Relaxed structures: FrNa2SbS4

One point defect at a time was put into FrNa2SbS4: Na vacancy; S vacancy; Sb vacancy. The perfect cell has 32 atoms. Its lattice was held, and the atoms relaxed.

FrNa2SbS4 (I-42m), relaxed in r2SCAN:
{"group": "I-42m", "cell": {"a": 7.376, "c": 9.082}, "sites": [["Fr", "2a", 0, 0, 0], ["Na", "4d", 0, 0.5, 0.25], ["S", "8i", 0.1844, 0.1844, 0.6477], ["Sb", "2b", 0, 0, 0.5]]}

FrNa2SbS4 (I-42m), relaxed in PBEsol:
{"group": "I-42m", "cell": {"a": 7.337, "c": 8.908}, "sites": [["Fr", "2a", 0, 0, 0], ["Na", "4d", 0, 0.5, 0.25], ["S", "8i", 0.1863, 0.1863, 0.6498], ["Sb", "2b", 0, 0, 0.5]]}

FrNa2SbS4 (I-42m), relaxed in r2SCAN+D3(BJ):
{"group": "I-42m", "cell": {"a": 7.333, "c": 8.934}, "sites": [["Fr", "2a", 0, 0, 0], ["Na", "4d", 0, 0.5, 0.25], ["S", "8i", 0.1857, 0.1857, 0.6488], ["Sb", "2b", 0, 0, 0.5]]}

A neutral Na vacancy in FrNa2SbS4 (I-42m), 32-atom cell, spin-polarized, relaxed in r2SCAN:
{"group": "I-4", "cell": {"a": 10.432, "c": 18.163}, "sites": [["Fr", "8g", 0.2396, 0.2574, 0.8708], ["Na", "2a", 0, 0, 0], ["Na", "2b", 0, 0, 0.5], ["Na", "2c", 0, 0.5, 0.25], ["Na", "4e", 0, 0, 0.2497], ["Na", "4f", 0, 0.5, 0.5087], ["S", "8g", 0.0564, 0.7442, 0.452], ["S", "8g", 0.0639, 0.2516, 0.1966], ["S", "8g", 0.0712, 0.2406, 0.6946], ["S", "8g", 0.0741, 0.7542, 0.9534], ["Sb", "8g", 0.242, 0.7466, 0.3794]]}

A neutral Na vacancy in FrNa2SbS4 (I-42m), 32-atom cell, spin-polarized, relaxed in PBEsol:
{"group": "I-4", "cell": {"a": 10.376, "c": 17.815}, "sites": [["Fr", "8g", 0.2402, 0.2576, 0.8711], ["Na", "2a", 0, 0, 0], ["Na", "2b", 0, 0, 0.5], ["Na", "2c", 0, 0.5, 0.25], ["Na", "4e", 0, 0, 0.2504], ["Na", "4f", 0, 0.5, 0.5084], ["S", "8g", 0.0548, 0.745, 0.4525], ["S", "8g", 0.0617, 0.2513, 0.1977], ["S", "8g", 0.0689, 0.2437, 0.6967], ["S", "8g", 0.0725, 0.754, 0.9544], ["Sb", "8g", 0.2423, 0.7473, 0.3784]]}

A neutral Na vacancy in FrNa2SbS4 (I-42m), 32-atom cell, spin-polarized, relaxed in r2SCAN+D3(BJ):
{"group": "I-4", "cell": {"a": 10.37, "c": 17.869}, "sites": [["Fr", "8g", 0.2399, 0.2566, 0.871], ["Na", "2a", 0, 0, 0], ["Na", "2b", 0, 0, 0.5], ["Na", "2c", 0, 0.5, 0.25], ["Na", "4e", 0, 0, 0.2498], ["Na", "4f", 0, 0.5, 0.5093], ["S", "8g", 0.0555, 0.7447, 0.4522], ["S", "8g", 0.0629, 0.2511, 0.1976], ["S", "8g", 0.0688, 0.243, 0.6955], ["S", "8g", 0.0724, 0.7541, 0.9538], ["Sb", "8g", 0.2426, 0.7471, 0.3787]]}

A neutral Sb vacancy in FrNa2SbS4 (I-42m), 32-atom cell, spin-polarized, relaxed in r2SCAN:
{"group": "I-4m2", "cell": {"a": 10.432, "c": 18.163}, "sites": [["Fr", "4e", 0, 0, 0.2312], ["Fr", "4f", 0, 0.5, 0.5007], ["Na", "16j", 0.2377, 0.2388, 0.6266], ["S", "8i", 0, 0.0988, 0.4094], ["S", "8i", 0, 0.1889, 0.9296], ["S", "8i", 0, 0.3149, 0.6773], ["S", "8i", 0, 0.3198, 0.1728], ["Sb", "2a", 0, 0, 0], ["Sb", "2c", 0, 0.5, 0.25], ["Sb", "2d", 0, 0.5, 0.75]]}

A neutral Sb vacancy in FrNa2SbS4 (I-42m), 32-atom cell, spin-polarized, relaxed in PBEsol (doubtful):
{"group": "I-4m2", "cell": {"a": 10.376, "c": 17.815}, "sites": [["Fr", "4e", 0, 0, 0.2487], ["Fr", "4f", 0, 0.5, 0.0018], ["Na", "16j", 0.2413, 0.2439, 0.3806], ["S", "8i", 0, 0.1325, 0.4387], ["S", "8i", 0, 0.187, 0.9255], ["S", "8i", 0, 0.3145, 0.674], ["S", "8i", 0, 0.3148, 0.174], ["Sb", "2a", 0, 0, 0], ["Sb", "2c", 0, 0.5, 0.25], ["Sb", "2d", 0, 0.5, 0.75]]}

A neutral Sb vacancy in FrNa2SbS4 (I-42m), 32-atom cell, spin-polarized, relaxed in r2SCAN+D3(BJ):
{"group": "I-4m2", "cell": {"a": 10.37, "c": 17.869}, "sites": [["Fr", "4e", 0, 0, 0.2313], ["Fr", "4f", 0, 0.5, 0.5007], ["Na", "16j", 0.2383, 0.2383, 0.6253], ["S", "8i", 0, 0.0994, 0.4107], ["S", "8i", 0, 0.1905, 0.9294], ["S", "8i", 0, 0.3135, 0.6764], ["S", "8i", 0, 0.3182, 0.172], ["Sb", "2a", 0, 0, 0], ["Sb", "2c", 0, 0.5, 0.25], ["Sb", "2d", 0, 0.5, 0.75]]}
